Relaxed structures: F-43m ZnTe(100) on P63/mmc SrAgP(10-10)

4 cells of ZnTe(100) on 2 of SrAgP(10-10), with [01-1] along [0001]; the film is strained by +2.1% and −4.1% in the plane and +1.1% along its normal. The learned potential PET-MAD placed the film on the substrate, for up to three pairs of terminations. DFT then relaxed up to 6 Å on each side of the interface, with the rest of the substrate held and the rest of the film rigid, and the same atoms of each slab alone.

The interface (24 Ag, 24 P, 24 Sr, 24 Te and 24 Zn atoms), relaxed in r2SCAN+rVV10:
120
Lattice="0 8.2512 0 -8.7879 0 0 0 0 56" pbc="T T F"
Ag -6.59 6.186 6.868
Ag -2.196 6.186 6.868
P -8.787 6.184 7.85
P -4.393 6.184 7.85
Sr -6.587 0.007 9.181
Sr -2.193 0.007 9.181
Sr -6.59 4.12 9.179
Sr -2.197 4.12 9.179
P -4.394 2.064 10.28
P 0 2.064 10.28
Ag -4.396 6.186 10.381
Ag -0.002 6.186 10.381
Ag -6.589 2.063 11.643
Ag -2.195 2.063 11.643
P -6.593 6.192 11.643
P -2.199 6.192 11.643
Sr -4.394 0 12.908
Sr 0 0 12.908
Sr -4.394 4.126 12.908
Sr 0 4.126 12.908
P -6.591 2.063 14.176
P -2.197 2.063 14.176
Ag -6.591 6.188 14.176
Ag -2.197 6.188 14.176
Ag -4.394 2.063 15.445
Ag 0 2.063 15.445
P -4.394 6.188 15.445
P 0 6.188 15.445
Sr -6.591 0 16.713
Sr -2.197 0 16.713
Sr -6.591 4.126 16.713
Sr -2.197 4.126 16.713
P -4.394 2.063 17.982
P 0 2.063 17.982
Ag -4.394 6.188 17.982
Ag 0 6.188 17.982
Ag -6.591 2.063 19.25
Ag -2.197 2.063 19.25
P -6.591 6.188 19.25
P -2.197 6.188 19.25
Sr -4.394 0 20.518
Sr 0 0 20.518
Sr -4.394 4.126 20.518
Sr 0 4.126 20.518
P -6.591 2.063 21.787
P -2.197 2.063 21.787
Ag -6.591 6.188 21.787
Ag -2.197 6.188 21.787
Ag -4.394 2.063 23.055
Ag 0 2.063 23.055
P -4.394 6.188 23.055
P 0 6.188 23.055
Sr -6.591 0 24.324
Sr -2.197 0 24.324
Sr -6.591 4.126 24.324
Sr -2.197 4.126 24.324
P -4.394 2.118 25.642
P 0 2.118 25.642
Ag -4.394 6.09 25.563
Ag 0 6.09 25.563
P -6.591 6.174 26.847
P -2.197 6.174 26.847
Ag -6.591 2.205 26.879
Ag -2.197 2.205 26.879
Sr -8.787 8.178 27.846
Sr -4.393 8.179 27.846
Sr -4.396 4.302 28.357
Sr -0.003 4.303 28.357
P -6.594 2.244 29.485
P -2.202 2.244 29.486
Ag -4.399 1.475 30.486
Ag -0.005 1.485 30.481
Te -4.402 6.68 30.663
Te -0.008 6.681 30.663
Zn -6.595 2.512 31.791
Zn -2.205 2.51 31.792
Zn -6.599 6.622 32.035
Zn -2.205 6.621 32.036
Te -6.599 4.481 33.519
Te -2.207 4.48 33.52
Te -6.6 0.496 33.552
Te -2.207 0.495 33.553
Zn -4.405 0.429 35.017
Zn -0.009 0.429 35.016
Zn -4.403 4.513 35.002
Zn -0.009 4.513 35.002
Te -4.403 2.473 36.615
Te -0.009 2.473 36.615
Te -4.403 6.598 36.615
Te -0.009 6.598 36.615
Zn -6.599 2.473 38.089
Zn -2.205 2.473 38.089
Zn -6.599 6.598 38.089
Zn -2.205 6.598 38.089
Te -6.599 0.41 39.691
Te -2.206 0.41 39.691
Te -6.599 4.535 39.691
Te -2.206 4.535 39.691
Zn -4.402 0.41 41.165
Zn -0.008 0.41 41.165
Zn -4.402 4.535 41.165
Zn -0.008 4.535 41.165
Te -4.403 2.473 42.767
Te -0.009 2.473 42.767
Te -4.403 6.598 42.767
Te -0.009 6.598 42.767
Zn -6.581 2.472 44.231
Zn -2.222 2.474 44.23
Zn -6.615 6.599 44.23
Zn -2.187 6.597 44.231
Te -2.213 0.408 45.847
Te -6.607 4.534 45.847
Te -6.6 0.409 45.851
Te -2.206 4.535 45.851
Zn -0.013 0.928 47.209
Zn -0.009 4.012 47.217
Zn -4.407 5.053 47.209
Zn -4.404 8.138 47.217
Te -0.014 2.465 49.169
Te -4.408 6.59 49.169

The strained slab of F-43m ZnTe(100) alone (24 Te and 24 Zn atoms), relaxed in r2SCAN+rVV10:
48
Lattice="0 8.2512 0 -8.7879 0 0 0 0 33.6" pbc="T T F"
Te -4.404 2.469 7.267
Te -0.01 6.598 7.267
Zn -5.981 2.484 9.183
Zn -2.829 2.486 9.185
Zn -7.223 6.612 9.185
Zn -1.587 6.611 9.183
Te -6.605 0.422 10.669
Te -2.209 0.421 10.668
Te -6.603 4.546 10.667
Te -2.211 4.548 10.668
Zn -4.407 0.391 12.158
Zn -0.014 0.44 12.16
Zn -0.013 4.517 12.158
Zn -4.407 4.565 12.159
Te -4.409 2.478 13.76
Te -0.015 2.478 13.76
Te -4.409 6.604 13.76
Te -0.015 6.604 13.76
Zn -6.606 2.478 15.233
Zn -2.212 2.478 15.233
Zn -6.606 6.604 15.233
Zn -2.212 6.604 15.233
Te -6.606 0.415 16.836
Te -2.212 0.415 16.836
Te -6.606 4.541 16.836
Te -2.212 4.541 16.836
Zn -4.409 0.415 18.31
Zn -0.015 0.415 18.31
Zn -4.409 4.541 18.31
Zn -0.015 4.541 18.31
Te -4.409 2.478 19.912
Te -0.015 2.478 19.912
Te -4.409 6.604 19.912
Te -0.015 6.604 19.912
Zn -6.588 2.477 21.376
Zn -2.228 2.479 21.375
Zn -6.622 6.605 21.375
Zn -2.194 6.603 21.376
Te -6.607 0.415 22.996
Te -2.22 0.414 22.991
Te -6.614 4.54 22.991
Te -2.213 4.54 22.996
Zn -0.02 0.933 24.354
Zn -0.016 4.018 24.362
Zn -4.414 5.059 24.354
Zn -4.41 8.143 24.362
Te -0.021 2.47 26.314
Te -4.414 6.596 26.314

The interface (24 Ag, 24 P, 24 Sr, 24 Te and 24 Zn atoms), relaxed in r2SCAN+rVV10:
120
Lattice="0 8.2512 0 -8.7879 0 0 0 0 56" pbc="T T F"
Ag -6.59 6.186 7.465
Ag -2.196 6.186 7.465
P -8.787 6.184 8.448
P -4.393 6.184 8.448
Sr -6.587 0.007 9.778
Sr -2.193 0.007 9.778
Sr -6.59 4.12 9.776
Sr -2.197 4.12 9.776
P -4.394 2.064 10.877
P 0 2.064 10.877
Ag -4.396 6.186 10.978
Ag -0.002 6.186 10.978
Ag -6.589 2.063 12.24
Ag -2.195 2.063 12.24
P -6.593 6.192 12.241
P -2.199 6.192 12.241
Sr -4.394 0 13.505
Sr 0 0 13.505
Sr -4.394 4.126 13.505
Sr 0 4.126 13.505
P -6.591 2.063 14.774
P -2.197 2.063 14.774
Ag -6.591 6.188 14.774
Ag -2.197 6.188 14.774
Ag -4.394 2.063 16.042
Ag 0 2.063 16.042
P -4.394 6.188 16.042
P 0 6.188 16.042
Sr -6.591 0 17.31
Sr -2.197 0 17.31
Sr -6.591 4.126 17.31
Sr -2.197 4.126 17.31
P -4.394 2.063 18.579
P 0 2.063 18.579
Ag -4.394 6.188 18.579
Ag 0 6.188 18.579
Ag -6.591 2.063 19.847
Ag -2.197 2.063 19.847
P -6.591 6.188 19.847
P -2.197 6.188 19.847
Sr -4.394 0 21.116
Sr 0 0 21.116
Sr -4.394 4.126 21.116
Sr 0 4.126 21.116
P -6.591 2.063 22.384
P -2.197 2.063 22.384
Ag -6.591 6.188 22.384
Ag -2.197 6.188 22.384
Ag -4.394 2.063 23.652
Ag 0 2.063 23.652
P -4.394 6.188 23.652
P 0 6.188 23.652
Sr -6.591 0 24.921
Sr -2.197 0 24.921
Sr -6.591 4.126 24.921
Sr -2.197 4.126 24.921
P -4.391 2.049 26.18
P -0.006 2.052 26.156
Ag -4.402 6.189 26.183
Ag -0.001 6.195 26.221
Ag -2.176 2.043 27.387
Ag -6.612 2.086 27.365
P -2.211 6.182 27.549
P -6.593 6.175 27.565
Sr -4.391 4.116 28.634
Sr -0.022 4.101 28.736
Sr -4.402 8.228 28.665
Sr -0.047 8.209 28.819
P -6.704 1.901 29.829
P -2.187 2.093 29.857
Ag -4.383 2.065 30.979
Zn -0.476 2.098 31.432
Ag -6.849 3.296 31.771
Zn -4.539 6.141 32.838
Te -0.167 8.158 32.823
Te -0.308 4.406 32.915
Te -4.566 0.269 33.158
Te -4.479 3.787 33.326
Zn -2.199 8.223 34.447
Zn -6.949 0.041 34.488
Zn -6.997 4.123 34.56
Zn -2.142 4.044 34.744
Te -6.785 6.215 36.128
Te -2.345 1.945 36.2
Te -6.81 2.06 36.161
Te -2.364 6.205 36.164
Zn -4.574 2.048 37.638
Zn -0.18 2.048 37.638
Zn -4.574 6.173 37.638
Zn -0.18 6.173 37.638
Te -4.575 4.11 39.24
Te -0.181 4.11 39.24
Te -4.575 8.236 39.24
Te -0.181 8.236 39.24
Zn -6.771 4.111 40.714
Zn -2.377 4.111 40.714
Zn -6.771 8.236 40.714
Zn -2.377 8.236 40.714
Te -6.772 2.048 42.317
Te -2.378 2.048 42.317
Te -6.772 6.173 42.317
Te -2.378 6.173 42.317
Zn -4.574 2.048 43.791
Zn -0.18 2.048 43.791
Zn -4.574 6.173 43.791
Zn -0.18 6.173 43.791
Te -4.576 4.099 45.395
Te -0.183 4.122 45.395
Te -4.577 8.247 45.395
Te -0.182 8.224 45.395
Zn -6.773 4.107 46.881
Zn -2.378 4.108 46.884
Zn -6.772 8.233 46.884
Zn -2.379 8.233 46.881
Te -7.025 2.046 48.547
Te -2.135 2.043 48.548
Te -6.529 6.168 48.548
Te -2.631 6.172 48.547
Zn -4.58 2.05 48.585
Zn -0.186 6.176 48.585

The strained slab of F-43m ZnTe(100) alone (24 Te and 24 Zn atoms), relaxed in r2SCAN+rVV10:
48
Lattice="0 8.2512 0 -8.7879 0 0 0 0 28.8" pbc="T T F"
Zn -0.192 2.034 6.545
Zn -4.586 6.16 6.545
Te -4.584 0.325 6.639
Te -4.583 3.744 6.639
Te -0.19 4.45 6.64
Te -0.189 7.87 6.639
Zn -6.78 4.095 8.183
Zn -2.387 4.096 8.184
Zn -6.78 8.221 8.184
Zn -2.387 8.221 8.184
Te -6.802 2.033 9.805
Te -2.368 2.032 9.805
Te -6.762 6.158 9.805
Te -2.408 6.158 9.805
Zn -4.585 2.03 11.275
Zn -0.191 2.03 11.275
Zn -4.585 6.156 11.275
Zn -0.191 6.156 11.275
Te -4.586 4.093 12.878
Te -0.192 4.093 12.878
Te -4.586 8.219 12.878
Te -0.192 8.219 12.878
Zn -6.782 4.093 14.352
Zn -2.388 4.093 14.352
Zn -6.782 8.219 14.352
Zn -2.388 8.219 14.352
Te -6.783 2.03 15.954
Te -2.389 2.03 15.954
Te -6.783 6.156 15.954
Te -2.389 6.156 15.954
Zn -4.585 2.03 17.428
Zn -0.191 2.03 17.428
Zn -4.585 6.156 17.428
Zn -0.191 6.156 17.428
Te -4.587 4.081 19.032
Te -0.194 4.104 19.032
Te -4.588 8.23 19.032
Te -0.193 8.207 19.032
Zn -6.784 4.09 20.519
Zn -2.389 4.09 20.522
Zn -6.783 8.216 20.522
Zn -2.39 8.216 20.519
Te -7.036 2.029 22.184
Zn -4.591 2.033 22.222
Te -2.146 2.025 22.185
Te -6.54 6.151 22.185
Te -2.642 6.154 22.184
Zn -0.197 6.158 22.222
